Relaxed structures: Ibam SiS2(010) on I41/a SrMoO4(001)

1 cell of SiS2(010) on 1 of SrMoO4(001), with [001] along [100]; the film is strained by −2.4% and −3.4% in the plane and +3.8% along its normal. The learned potential PET-MAD placed the film on the substrate, for up to three pairs of terminations. DFT then relaxed up to 6 Å on each side of the interface, with the rest of the substrate held and the rest of the film rigid, and the same atoms of each slab alone.

The strained slab of Ibam SiS2(010) alone (16 S and 8 Si atoms), relaxed in r2SCAN+rVV10:
24
Lattice="5.3917 0 0 0 5.3917 0 0 0 30.72" pbc="T T F"
S 4.049 1.144 6.726
S 1.353 4.243 6.724
Si 0.005 5.389 7.9
Si 2.701 5.39 7.9
S 1.353 1.151 9.068
S 4.049 4.234 9.065
S 4.052 1.535 11.736
S 1.357 3.852 11.736
Si 0.01 2.691 12.897
Si 2.705 2.695 12.897
S 1.359 1.535 14.058
S 4.055 3.847 14.062
S 4.053 1.156 16.663
S 1.356 4.231 16.664
Si 0.009 0 17.825
Si 2.705 5.387 17.824
S 1.359 1.152 18.989
S 4.055 4.231 18.986
S 4.05 1.537 21.655
S 1.356 3.845 21.653
Si 0.008 2.691 22.819
Si 2.703 2.692 22.82
S 1.355 1.546 23.996
S 4.053 3.838 23.994
